Relaxed structures: F-43m ZnSe(110) on R-3 CaSnO3(10-14)

2 cells of ZnSe(110) on 1 of CaSnO3(10-14), with [001] along [1-210]; the film is strained by +1.9% and −2.5% in the plane and +0.7% along its normal. The learned potential PET-MAD placed the film on the substrate, for up to three pairs of terminations. DFT then relaxed up to 6 Å on each side of the interface, with the rest of the substrate held and the rest of the film rigid, and the same atoms of each slab alone.

The strained slab of F-43m ZnSe(110) alone (20 Se and 20 Zn atoms), relaxed in r2SCAN+rVV10:
40
Lattice="5.5036 0 0 0 8.1387 0 0 0 32" pbc="T T F"
Se 0.864 2.901 6.804
Se 0.865 6.97 6.803
Zn 5.284 0.865 7.422
Zn 5.283 4.936 7.422
Zn 2.106 2.899 8.894
Zn 2.106 6.968 8.893
Se 3.48 0.863 8.994
Se 3.481 4.933 8.995
Zn 4.884 0.861 11.001
Se 0.751 2.894 10.963
Zn 4.885 4.93 11.002
Se 0.751 6.964 10.963
Se 3.485 0.854 12.986
Zn 2.12 2.889 12.987
Se 3.485 4.923 12.986
Zn 2.12 6.958 12.987
Zn 4.872 0.854 14.997
Se 0.734 2.889 14.996
Zn 4.872 4.924 14.997
Se 0.734 6.958 14.996
Se 3.485 0.854 17.006
Zn 2.12 2.889 17.006
Se 3.485 4.923 17.006
Zn 2.12 6.958 17.006
Zn 4.872 0.854 19.016
Se 0.734 2.889 19.016
Zn 4.872 4.924 19.016
Se 0.734 6.958 19.016
Se 3.502 0.86 21.041
Zn 2.131 2.896 21
Se 3.502 4.929 21.041
Zn 2.131 6.965 21
Se 0.728 2.899 23.008
Se 0.728 6.968 23.008
Zn 4.858 0.865 23.108
Zn 4.858 4.934 23.108
Zn 2.531 2.9 24.579
Zn 2.531 6.969 24.579
Se 3.616 0.865 25.197
Se 3.616 4.934 25.197
